Relaxed structures from a DFT study of interstitial O near the interface of amorphous Al2O3 on amorphous InGaZnO4

They can include metastable forms and reference structures, such as a clean host or a free molecule. Learned potentials proposed many of the starting structures, and made any amorphous part.

A periodic cell (Al104Ga40In40O317Zn40), relaxed in HSE06:
541
Lattice="11 11 0 -11 11 0 0 0 25.6374" pbc="T T T"
O -3.424 9.439 0.193
O 7.57 9.437 0.222
O 0.288 9.876 0.224
O 0.26 20.888 0.224
Ga -2.701 3.723 0.303
Ga -2.669 14.721 0.28
In 2.598 3.924 0.494
In 2.588 14.921 0.476
O -5.304 7.169 0.634
O 5.651 7.166 0.587
Zn -4.109 11.193 0.612
Zn 6.914 11.204 0.655
Zn -7.433 11.505 0.665
Zn 3.562 11.501 0.689
In -1.59 9.05 1.014
Ga -5.232 16.299 1.012
O -2.007 16.308 1.039
In -1.599 20.044 1.047
O -2.015 5.301 1.066
In -7.434 7.485 1.05
In 3.581 7.477 1.112
O 1.399 7.672 1.127
O -5.136 14.187 1.135
Ga 5.685 16.284 1.059
In -0.043 17.105 1.131
O 1.379 18.681 1.1
In -0.049 6.112 1.161
O 5.852 14.193 1.173
O 3.837 16.368 1.271
O 3.909 5.285 1.448
O -1.933 2.662 1.625
Zn -0.024 2.862 1.614
O -7.69 9.768 1.564
O 3.355 9.752 1.608
O -7.949 13.184 1.622
O 3.066 13.183 1.627
O -1.892 13.677 1.6
Zn 0.009 13.872 1.603
O 0.385 0.935 1.726
O 0.401 11.939 1.705
Zn -9.559 9.604 1.819
Zn 1.467 9.615 1.83
O 0.897 4.45 2.188
O -5.304 11.24 2.224
O 0.944 15.455 2.168
O 5.819 11.258 2.325
O -2.183 10.526 2.436
O -1.387 7.526 2.507
O 8.806 10.529 2.483
Ga -5.178 13.048 2.51
O -1.349 18.504 2.519
Ga 5.836 13.077 2.572
O -4.57 16.549 2.78
O -4.621 5.536 2.85
Zn -2.561 5.773 2.914
Zn -2.556 16.763 2.905
Ga -0.641 11.288 3.048
O 4.267 7.598 3.128
O -6.724 7.665 3.054
Ga 10.364 11.266 3.085
In -6.73 9.849 3.426
Ga -8.169 12.999 3.417
Ga 2.858 13.003 3.424
Zn -2.147 2.828 3.539
Zn 4.687 4.732 3.516
O 0.385 9.716 3.476
In 4.274 9.8 3.503
Zn -2.183 13.868 3.51
O 0.41 20.702 3.494
O 0.977 6.709 3.697
O -3.771 12.857 3.664
O 1.067 17.704 3.701
O 7.173 13.005 3.839
O -6.384 13.683 3.813
Ga -0.316 7.987 3.948
O 4.612 13.642 3.873
Ga 1.259 4.865 3.982
Zn 4.997 15.639 3.977
Ga 1.35 15.862 3.954
Ga -0.263 18.951 3.951
In -3.594 10.805 4.08
In 7.355 10.835 4.123
O -8.065 11.34 4.133
O 2.913 11.325 4.099
O -1.597 15.541 4.214
O -1.699 4.538 4.253
Zn 2.782 7.141 4.291
In -4.998 7.277 4.261
O -4.961 9.322 4.322
Zn 2.88 18.103 4.265
O 1.64 2.987 4.359
In 5.98 7.163 4.422
O 6.054 9.262 4.352
O 1.662 13.998 4.364
O -0.874 1.431 4.487
O 3.09 5.207 4.522
O -0.87 12.444 4.46
O 3.218 16.169 4.558
O -3.119 6.888 5.014
Zn -9.378 10.17 5.026
Zn 1.569 10.23 5.014
O -8.017 8.821 5.116
O 2.903 8.857 5.119
O -3.095 17.851 5.11
O -4.322 14.808 5.266
Ga -5.37 13.269 5.413
O -5.327 15.836 5.412
O -2.248 10.059 5.497
O 8.729 10.059 5.522
Ga 5.687 13.371 5.505
O 6.173 15.173 5.529
Zn 0.136 13.959 5.64
Zn 0.165 2.922 5.694
O -0.4 8.116 5.746
O -0.379 19.106 5.743
O -4.518 11.75 5.846
O 0.829 4.903 5.908
O 6.475 11.792 5.911
O 0.865 15.924 5.883
In -2.752 4.999 5.952
In -2.527 15.986 6.004
O -5.941 6.84 6.121
In 2.827 4.084 6.335
O 4.967 7.018 6.262
In -1.261 11.583 6.441
In 2.784 15.043 6.37
In 9.764 11.531 6.482
O -6.843 13.363 6.546
In -2.372 8.225 6.568
O 4.116 13.331 6.592
In -2.347 19.222 6.598
Zn 0.258 6.551 6.72
O -10.177 10.749 6.714
O 0.776 10.77 6.718
Zn 0.337 17.572 6.734
In -7.119 8.308 6.925
O -1.252 2.596 7.037
In 3.73 8.399 6.986
O -1.335 13.693 6.954
Zn -8.246 11.968 7.102
Zn 2.705 11.973 7.15
O 1.536 2.564 7.19
O 1.453 13.554 7.191
O -6.867 10.413 7.287
O 4.088 10.453 7.343
Zn -5.365 5.4 7.38
O -1.623 6.32 7.376
Zn -5.409 16.547 7.434
O -1.522 17.313 7.434
O 1.672 7.747 7.646
O 1.752 18.734 7.616
In -4.639 10.835 7.657
In 6.364 10.826 7.694
O -3.609 15.524 7.741
O -3.565 4.44 7.786
O -3.944 8.838 7.816
O 7.094 8.843 7.876
Ga 0.767 9.364 7.937
Ga 0.829 20.341 7.927
O 3.972 4.522 8.009
O 3.985 15.512 7.996
O 8.434 11.443 8.147
O -2.581 11.489 8.097
In -2.954 13.622 8.456
In 8.102 13.572 8.515
O -4.93 12.919 8.622
O 6.087 12.909 8.642
Ga 4.419 13.742 8.553
Ga -6.592 13.766 8.553
O -0.913 9.106 8.675
O -0.853 20.086 8.662
In 0.261 3.04 8.803
In 0.221 14.072 8.815
Zn -2.445 5.526 9.017
O -6.794 8.354 9.021
Zn -2.49 16.549 9.026
O 4.149 8.394 9.093
O -7.655 12.204 9.104
Ga -7.112 10.25 9.178
Ga 3.855 10.285 9.243
O 3.312 12.226 9.162
O -5.081 6.128 9.272
O 5.901 6.154 9.334
O -9.014 9.803 9.356
O 1.924 9.828 9.366
O -0.03 1.117 9.55
O -0.073 12.145 9.542
O -1.546 3.811 9.63
Zn 2.227 7.656 9.626
In -4.705 8.154 9.648
O -1.606 14.806 9.604
Zn 2.27 18.638 9.588
In 6.258 8.186 9.677
O -5.301 10.415 9.768
O 5.684 10.43 9.8
In -1.661 10.939 9.936
O 1.665 3.916 10.028
In 9.374 10.937 9.982
O 1.674 14.925 9.997
Zn -9.325 11.549 10.139
O -2.681 7.074 10.232
Ga -1.033 7.937 10.171
Zn 1.614 11.561 10.17
O -2.666 18.074 10.247
Ga -1.009 18.922 10.155
Ga 4.682 5.317 10.41
O 0.47 6.963 10.421
O -6.481 14.458 10.381
O 4.533 14.458 10.367
Ga 4.711 16.314 10.374
O 0.507 17.965 10.406
Zn -4.881 12.263 10.539
Zn 6.142 12.28 10.561
O -2.931 12.498 10.573
O 8.097 12.519 10.587
O 3.198 6.453 10.789
O 3.229 17.453 10.764
Ga 2.866 3.042 11.198
Ga 2.875 14.035 11.161
O -1.273 9.416 11.316
O -1.252 20.39 11.318
In 1.191 5.347 11.613
In 1.233 16.367 11.592
In -1.792 2.856 11.734
O -8.812 12.431 11.725
O 2.162 12.454 11.738
In -1.84 13.841 11.71
O -5.105 8.508 11.95
O -7.617 9.37 11.871
O 3.368 9.397 11.877
O -5.55 5.952 12.033
Zn -3.455 6.277 11.979
Ga -6.768 7.537 11.994
Ga 4.208 7.545 12.003
O 5.877 8.512 11.96
Zn -3.461 17.284 11.979
O 5.43 5.961 12.062
O -5.735 12.229 12.242
O 5.253 12.242 12.245
O -0.089 14.748 12.162
O -0.05 3.712 12.267
O -2.883 4.52 12.396
Zn -6.012 10.347 12.428
Zn 4.987 10.358 12.43
O -2.891 15.523 12.401
O 2.847 4.283 12.519
O 2.856 15.279 12.486
O -0.865 1.104 12.799
O -0.851 12.165 12.83
Ga 0.957 1.275 13.075
Ga -1.212 8.95 13.107
Ga 0.971 12.317 13.12
Ga -1.208 19.942 13.114
O -2.703 7.763 13.21
O -2.712 18.769 13.216
Ga -8.719 9.111 13.35
O 0.541 8.302 13.441
Ga 2.278 9.145 13.365
Zn 4.35 15.913 13.442
O 0.541 19.268 13.437
Zn 4.351 4.911 13.461
O 3.255 7.382 13.536
O 3.27 18.351 13.524
O 0.599 5.628 13.655
Ga -5.057 13.047 13.703
Ga 5.936 13.054 13.707
O 0.624 16.598 13.668
Ga -4.31 8.446 13.767
Ga 6.679 8.448 13.773
O -3.205 13.205 13.803
O 7.785 13.191 13.792
O -9.466 10.751 13.931
Al -0.007 15.004 13.913
O 1.531 10.787 13.96
O -5.126 14.847 14.028
O 5.877 14.858 14.027
Al 0.069 4.008 14.055
Al -3.235 4.062 14.062
O -4.753 10.194 14.08
O 6.237 10.196 14.084
Al -3.245 15.074 14.07
O 1.032 2.553 14.34
O 1.025 13.655 14.349
O -1.519 9.944 14.596
O 9.493 9.939 14.606
Al 0.653 6.996 14.663
Al 0.654 17.973 14.669
O -1.546 3.822 14.844
In -1.701 12.067 14.804
In 9.304 12.07 14.794
O -1.527 14.884 14.842
O -3.516 5.582 15.041
O -3.535 16.59 15.046
O -7.887 9.229 15.117
O 3.1 9.246 15.135
O -5.248 7.609 15.22
O 5.743 7.619 15.23
Al -7.344 7.509 15.338
Al 3.642 7.52 15.346
O 4.131 5.711 15.363
O -5.674 12.455 15.383
O 5.313 12.459 15.384
O 4.143 16.703 15.36
O -0.797 7.244 15.613
O -0.797 18.231 15.615
Al -9.046 10.438 15.673
Al 1.945 10.451 15.702
Al -4.809 10.934 15.682
Al 6.179 10.94 15.684
Al -5.154 5.679 15.823
O 1.976 6.781 15.763
Al -5.168 16.697 15.841
O 1.986 17.771 15.76
O 3.086 3.414 15.855
O 3.076 14.416 15.866
Al 1.418 2.532 16.092
O 0.678 4.273 16.12
Al 2.457 5.057 16.105
Al -2.356 6.494 16.069
Al -1.173 8.979 16.054
Al 1.392 13.55 16.117
Al 2.486 16.064 16.133
Al -2.361 17.489 16.069
Al -1.161 19.97 16.063
O -3.17 11.305 16.232
O 7.821 11.319 16.223
O -8.748 12.005 16.318
O 2.237 12.025 16.326
O 8.196 8.249 16.373
O -2.808 8.25 16.373
O 0.452 9.676 16.398
O -0.473 12.891 16.404
Al -6.394 13.764 16.426
Al 4.597 13.764 16.433
O 0.703 15.279 16.385
O 0.474 20.658 16.384
O -0.462 1.877 16.45
Al -1.162 3.578 16.664
Al -1.154 14.584 16.677
O -5.46 9.753 16.8
O 5.528 9.757 16.806
O -5.247 15.106 16.785
O 5.761 15.096 16.78
Al -4.488 8.214 16.934
Al 6.517 8.226 16.936
O -2.061 5.141 17.202
O -2.923 13.797 17.225
O 8.09 13.806 17.242
O -2.078 16.137 17.204
O -7.021 7.676 17.297
O 3.957 7.673 17.302
O -4.331 6.386 17.36
O -4.343 17.401 17.365
Al -3.704 4.316 17.622
Al -3.708 15.306 17.623
O -8.267 10.164 17.695
O 2.716 10.172 17.696
Al -3.088 12.149 17.782
Al 7.905 12.153 17.777
O 2.527 5.218 17.874
Al -6.8 9.321 17.851
Al 4.182 9.319 17.852
O -6.697 12.93 17.935
O 4.297 12.933 17.942
O 2.596 16.233 17.895
O 1.542 2.578 18.07
Al 0.969 9.582 18.109
O 1.527 13.547 18.116
Al 0.99 20.578 18.095
Al -8.361 12.055 18.15
Al 2.631 12.06 18.164
Al 2.732 6.883 18.343
Al 2.761 17.896 18.352
O -0.675 3.509 18.5
O -0.716 14.489 18.526
Al 1.126 15.331 18.501
Al -0.106 1.79 18.648
Al 1.15 4.307 18.633
O 1.374 7.949 18.577
O -0.81 9.086 18.59
O 6.492 11.537 18.649
O 1.387 18.947 18.576
O -0.803 20.088 18.567
O -4.267 8.487 18.717
O 6.736 8.497 18.716
O -4.504 11.531 18.651
O 9.333 11.808 18.749
Al -0.105 12.801 18.733
O -10.127 11.204 18.834
O -1.664 11.814 18.764
O 0.117 5.746 18.897
O 0.859 11.193 18.875
O 0.098 16.755 18.851
Al -3.793 6.778 19.147
Al -3.798 17.783 19.145
Al -1.54 5.043 19.215
Al -1.543 16.044 19.213
O -3.532 4.736 19.331
O -2.057 6.825 19.338
Al -0.306 7.433 19.29
O -3.541 15.737 19.329
O -2.064 17.83 19.34
Al -0.306 18.431 19.273
Al -5.876 12.502 19.473
Al 5.123 12.505 19.477
O 4.547 9.346 19.634
O -6.443 9.35 19.633
Al -1.506 10.305 19.669
Al 9.486 10.299 19.652
Al -4.613 9.964 19.794
Al 6.381 9.965 19.791
O -7.655 11.879 19.887
O 3.346 11.879 19.893
O 3.463 6.743 19.951
O 3.482 17.757 19.959
O 1.872 4.242 20.344
O 5.952 6.385 20.35
O 1.851 15.268 20.301
O -5.037 6.383 20.359
O -5.008 13.796 20.447
O 0.454 1.912 20.451
O -3 10.166 20.505
O 7.996 10.17 20.5
O 0.443 12.896 20.506
O 5.994 13.796 20.457
Al -6.14 7.763 20.746
Al 4.849 7.761 20.743
Al -10.028 11.195 20.72
O -8.941 9.751 20.842
Al 0.973 11.18 20.756
Al -4.842 15.617 20.775
Al 6.158 15.617 20.786
O -1.225 4.695 20.943
O 2.07 9.744 20.862
Al -7.251 10.457 20.94
Al 3.756 10.465 20.947
O 5.576 11.348 20.88
O -5.423 11.35 20.882
O -1.221 15.702 20.938
Al 2.954 5.468 21.049
O 0.112 7.46 21.014
Al 2.947 16.466 21.026
O 0.112 18.462 20.997
O -0.562 10.36 21.111
O -0.559 21.372 21.085
O 6.203 8.782 21.448
Al 1.32 14.03 21.445
Al 1.306 2.995 21.475
O -4.789 8.782 21.455
O 4.378 4.561 21.621
O 4.371 15.559 21.622
Al 0.067 5.763 21.808
Al 1.672 8.153 21.776
Al -4.397 12.66 21.806
Al 6.605 12.654 21.814
Al 0.072 16.769 21.801
Al 1.667 19.162 21.761
O 3.618 8.232 22.014
O -7.376 8.262 22.001
Al -3.394 9.609 22.13
Al 7.596 9.612 22.124
O 1.843 17.283 22.14
O 1.835 6.265 22.154
O -2.732 13.329 22.234
O 8.268 13.333 22.247
O -3.809 4.837 22.302
O -3.802 15.841 22.284
Al -2.121 4.185 22.391
Al -2.118 15.186 22.378
O -9.998 11.461 22.531
O 2.688 13.447 22.488
O -8.306 13.453 22.508
O 0.445 3.967 22.638
O 1.008 11.423 22.567
O 0.465 14.99 22.622
O -7.139 10.929 22.741
O 3.87 10.932 22.75
Al -0.384 10.208 22.89
Al -6.852 14.368 22.907
Al 4.147 14.352 22.901
Al -0.391 21.231 22.867
O -1.938 9.051 22.994
O 9.059 9.065 22.978
O -4 11.094 22.999
O 6.997 11.094 23.001
O -1.204 5.914 23.088
O -5.385 13.4 23.112
O 5.61 13.378 23.122
O -1.208 16.928 23.077
O 0.775 8.819 23.282
Al -8.531 11.845 23.304
Al 2.475 11.849 23.311
O 0.764 19.846 23.264
O -5.959 6.442 23.59
O 5.044 6.428 23.573
Al -6.856 7.9 23.622
Al 4.152 7.887 23.637
Al -4.419 5.737 23.707
Al -5.649 10.813 23.696
Al 5.354 10.825 23.717
Al -4.405 16.75 23.68
Al -1.715 18.451 23.744
Al -1.713 7.435 23.756
Al -2.291 12.697 23.846
Al 8.706 12.709 23.862
O -1.681 3.526 24.2
O -3.41 7.135 24.185
O -5.639 9.115 24.232
O 5.362 9.119 24.227
O -1.007 11.5 24.184
O 9.995 11.514 24.173
O -1.668 14.516 24.175
O -3.415 18.154 24.175
Al 0.108 3.912 24.329
Al 0.117 14.906 24.307
O -6.923 14.496 24.676
O 4.066 14.454 24.669
O 2.847 7.99 24.786
O 2.826 19.027 24.751
Al 1.061 8.356 25.012
O -8.854 11.518 24.961
O 2.166 11.509 24.971
Al -5.275 13.624 24.994
Al 5.716 13.624 25.016
Al 1.038 19.377 24.997
O -4.311 4.59 25.099
O -4.28 15.604 25.073
O 1.027 5.1 25.231
O -0.72 7.629 25.221
Al -4.449 8.191 25.172
Al 6.55 8.206 25.169
O -5.812 11.802 25.172
O 5.2 11.788 25.215
O -3.486 12.938 25.155
O 7.508 12.94 25.17
O 1.01 16.103 25.208
O -0.736 18.648 25.212
O 0.568 2.546 25.334
O 0.591 13.541 25.308
Al 0.438 0.718 25.493
Al 0.452 11.714 25.482
